Relaxed structures: Fm-3m TmN(100) on P213 RuGe(100)

2 cells of TmN(100) on 1 of RuGe(100), with [010] along [010]; the film is strained by +1.4% and +1.4% in the plane and −0.3% along its normal. The learned potential PET-MAD placed the film on the substrate, for up to three pairs of terminations. DFT then relaxed up to 6 Å on each side of the interface, with the rest of the substrate held and the rest of the film rigid, and the same atoms of each slab alone.

The interface (20 Ge, 20 N, 20 Ru and 20 Tm atoms), relaxed in r2SCAN+rVV10:
80
Lattice="4.8428 0 0 0 4.8428 0 0 0 60.48" pbc="T T F"
Ge 0.853 3.149 7.041
Ru 1.576 0.739 7.14
Ge 3.991 0.745 7.766
Ru 3.17 3.103 8.025
Ru 0.627 4.194 9.345
Ge 1.654 1.68 9.431
Ge 3.212 4.062 10.293
Ru 4.229 1.804 10.453
Ru 1.807 0.633 11.684
Ge 0.792 3.213 11.868
Ge 4.051 0.792 12.705
Ru 3.042 3.042 12.876
Ru 0.621 4.222 14.118
Ge 1.629 1.629 14.289
Ge 3.213 4.051 15.127
Ru 4.222 1.8 15.298
Ru 1.8 0.621 16.539
Ge 0.792 3.213 16.71
Ge 4.051 0.792 17.548
Ru 3.042 3.042 17.719
Ru 0.621 4.222 18.961
Ge 1.629 1.629 19.132
Ge 3.213 4.051 19.969
Ru 4.222 1.8 20.14
Ru 1.8 0.621 21.382
Ge 0.792 3.213 21.553
Ge 4.051 0.792 22.391
Ru 3.042 3.042 22.562
Ru 0.621 4.222 23.804
Ge 1.629 1.629 23.975
Ge 3.213 4.065 24.82
Ru 4.223 1.797 24.975
Ru 1.807 0.628 26.217
Ge 0.775 3.204 26.375
Ge 4.077 0.785 27.263
Ru 3.043 3.084 27.342
Ru 0.681 4.172 28.601
Ge 1.739 1.6 28.838
Ru 4.237 1.824 29.659
Ge 2.985 4.162 29.763
Tm 0.108 4.208 31.744
N 0.002 1.783 31.829
Tm 2.445 1.782 31.8
N 2.474 4.21 31.808
Tm 0.053 1.784 34.102
N 2.485 1.786 34.117
N 0.073 4.204 34.105
Tm 2.498 4.204 34.131
N 0.064 1.784 36.481
Tm 2.486 1.784 36.481
Tm 0.064 4.205 36.481
N 2.486 4.205 36.481
Tm 0.064 1.784 38.861
N 2.486 1.784 38.861
N 0.064 4.205 38.861
Tm 2.486 4.205 38.861
N 0.064 1.784 41.242
Tm 2.486 1.784 41.242
Tm 0.064 4.205 41.242
N 2.486 4.205 41.242
Tm 0.064 1.784 43.622
N 2.486 1.784 43.622
N 0.064 4.205 43.622
Tm 2.486 4.205 43.622
N 0.064 1.784 46.003
Tm 2.486 1.784 46.003
Tm 0.064 4.205 46.003
N 2.486 4.205 46.003
Tm 0.064 1.784 48.383
N 2.486 1.784 48.383
N 0.064 4.205 48.383
Tm 2.486 4.205 48.383
N 0.062 1.784 50.881
Tm 2.487 1.782 50.86
Tm 0.065 4.203 50.86
N 2.484 4.205 50.881
N 2.483 1.781 53.215
N 0.062 4.202 53.215
Tm 0.064 1.78 53.258
Tm 2.485 4.201 53.258

The strained slab of Fm-3m TmN(100) alone (20 N and 20 Tm atoms), relaxed in r2SCAN+rVV10:
40
Lattice="4.8428 0 0 0 4.8428 0 0 0 35.84" pbc="T T F"
N 0.064 1.78 7.313
Tm 2.486 1.779 7.284
Tm 0.064 4.2 7.284
N 2.485 4.202 7.313
Tm 0.064 1.779 9.592
N 2.485 1.78 9.576
N 0.064 4.201 9.576
Tm 2.486 4.201 9.592
N 0.064 1.78 11.969
Tm 2.485 1.78 11.969
Tm 0.064 4.201 11.969
N 2.485 4.201 11.969
Tm 0.064 1.78 14.349
N 2.485 1.78 14.349
N 0.064 4.201 14.349
Tm 2.485 4.201 14.349
N 0.064 1.78 16.729
Tm 2.485 1.78 16.729
Tm 0.064 4.201 16.729
N 2.485 4.201 16.729
Tm 0.064 1.78 19.11
N 2.485 1.78 19.11
N 0.064 4.201 19.11
Tm 2.485 4.201 19.11
N 0.064 1.78 21.49
Tm 2.485 1.78 21.49
Tm 0.064 4.201 21.49
N 2.485 4.201 21.49
Tm 0.064 1.78 23.87
N 2.485 1.78 23.87
N 0.064 4.201 23.87
Tm 2.485 4.201 23.87
Tm 2.487 1.778 26.348
Tm 0.065 4.199 26.348
N 0.062 1.78 26.368
N 2.484 4.202 26.368
Tm 0.064 1.776 28.745
N 2.483 1.777 28.703
N 0.062 4.199 28.703
Tm 2.485 4.197 28.745
